Relaxed structures: Fm-3m SnF3(100) on Fm-3m MgO(100)

1 cell of SnF3(100) on 4 of MgO(100), with [01-1] along [011]; the film is strained by −3.6% and −3.6% in the plane and −0.1% along its normal. The learned potential PET-MAD placed the film on the substrate, for up to three pairs of terminations. DFT then relaxed up to 6 Å on each side of the interface, with the rest of the substrate held and the rest of the film rigid, and the same atoms of each slab alone.

The interface (30 F, 36 Mg, 36 O and 10 Sn atoms), relaxed in r2SCAN+rVV10:
112
Lattice="5.9181 0 0 0 5.9181 0 0 0 51.2" pbc="T T F"
Mg 2.956 0 6.635
Mg 5.915 0 6.635
O 1.477 1.479 6.619
O 4.436 1.479 6.619
Mg 2.956 2.959 6.635
Mg 5.915 2.959 6.635
O 1.477 4.438 6.619
O 4.436 4.438 6.619
O 2.956 -0.001 8.742
O 5.915 -0.001 8.742
Mg 1.477 1.479 8.723
Mg 4.436 1.479 8.723
O 2.956 2.958 8.742
O 5.915 2.958 8.742
Mg 1.477 4.438 8.723
Mg 4.436 4.438 8.723
Mg 2.957 0 10.818
Mg 5.916 0 10.818
O 1.478 1.479 10.835
O 4.437 1.479 10.835
Mg 2.957 2.959 10.818
Mg 5.916 2.959 10.818
O 1.478 4.438 10.835
O 4.437 4.438 10.835
O 0 0 12.918
O 2.959 0 12.918
Mg 1.48 1.48 12.918
Mg 4.439 1.48 12.918
O 0 2.959 12.918
O 2.959 2.959 12.918
Mg 1.48 4.439 12.918
Mg 4.439 4.439 12.918
Mg 0 0 15.01
Mg 2.959 0 15.01
O 1.48 1.48 15.01
O 4.439 1.48 15.01
Mg 0 2.959 15.01
Mg 2.959 2.959 15.01
O 1.48 4.439 15.01
O 4.439 4.439 15.01
O 0 0 17.103
O 2.959 0 17.103
Mg 1.48 1.48 17.103
Mg 4.439 1.48 17.103
O 0 2.959 17.103
O 2.959 2.959 17.103
Mg 1.48 4.439 17.103
Mg 4.439 4.439 17.103
Mg 0 0.004 19.204
Mg 2.958 0.006 19.207
O 1.479 1.482 19.205
O 4.439 1.481 19.221
Mg 2.96 2.954 19.204
Mg 5.916 2.957 19.211
O 1.481 4.437 19.183
O 4.437 4.439 19.208
Mg 1.493 4.439 21.218
Mg 1.486 1.478 21.349
Mg 4.427 1.474 21.326
O 0.025 2.985 21.322
O 2.935 2.975 21.327
Mg 4.422 4.449 21.328
O 0.029 5.896 21.305
O 2.929 5.904 21.314
O 4.44 4.471 23.339
Mg 5.886 0.013 23.37
O 1.448 1.469 23.413
O 4.455 1.473 23.368
Mg 5.872 2.969 23.448
Mg 3.02 2.916 23.464
Mg 2.992 0.034 23.607
O 1.489 4.415 23.905
F 3.119 2.814 25.453
F 5.76 3.313 25.469
F 2.82 5.78 25.639
Sn 1.739 4.101 26.056
Sn 5.514 1.204 26.202
F 1.164 2.291 27.141
F 0.483 5.225 27.173
F 2.746 4.245 27.761
F 4.508 1.662 27.984
F 0.409 0.674 29.99
Sn 4.614 1.65 29.982
F 2.903 2.628 29.97
F 5.589 3.364 29.982
Sn 1.655 4.609 29.984
F 3.635 5.856 29.984
F 4.609 1.653 31.965
F 1.663 4.601 32.336
F 2.63 0.405 34.319
Sn 4.614 1.65 34.321
F 0.676 2.897 34.321
F 3.368 3.633 34.327
Sn 1.655 4.609 34.319
F 5.862 5.587 34.307
F 1.65 4.613 36.302
F 4.622 1.642 36.673
F 2.903 2.628 38.644
F 0.409 0.674 38.664
Sn 4.614 1.65 38.656
F 5.589 3.364 38.656
Sn 1.655 4.609 38.659
F 3.635 5.856 38.658
F 4.581 1.598 40.681
F 2.818 4.424 40.682
F 0.709 5.778 41.797
F 0.814 2.992 41.865
Sn 2.064 4.446 42.504
Sn 5.201 1.485 42.775
F 3.336 0.022 42.877
F 3.468 3.097 42.952
F 1.209 4.455 44.219

The strained slab of Fm-3m SnF3(100) alone (30 F and 10 Sn atoms), relaxed in r2SCAN+rVV10:
40
Lattice="5.9181 0 0 0 5.9181 0 0 0 33.6" pbc="T T F"
F 1.628 4.289 6.882
F 3.045 0.55 8.179
F 0.196 0.49 8.254
Sn 4.618 2.292 8.351
Sn 1.659 5.095 8.611
F 3.088 3.805 9.221
F 0.299 3.759 9.285
F 4.524 1.715 10.431
F 1.7 5.826 10.43
F 2.757 2.714 12.447
F 3.488 0.024 12.462
F 0.262 0.76 12.467
Sn 4.468 1.736 12.46
F 5.443 3.45 12.46
Sn 1.508 4.695 12.462
F 4.463 1.74 14.443
F 1.517 4.687 14.814
F 2.484 0.49 16.797
Sn 4.468 1.736 16.799
F 0.529 2.983 16.799
F 3.221 3.719 16.805
Sn 1.509 4.695 16.797
F 5.716 5.673 16.785
F 1.504 4.699 18.78
F 4.476 1.728 19.151
F 3.488 0.024 21.136
F 0.262 0.76 21.142
Sn 4.468 1.736 21.134
F 2.757 2.714 21.122
F 5.443 3.45 21.134
Sn 1.508 4.695 21.136
F 4.435 1.684 23.159
F 2.672 4.51 23.16
F 0.667 3.078 24.343
F 0.562 5.864 24.275
Sn 1.917 4.532 24.982
Sn 5.054 1.571 25.252
F 3.19 0.108 25.355
F 3.322 3.183 25.43
F 1.063 4.541 26.697
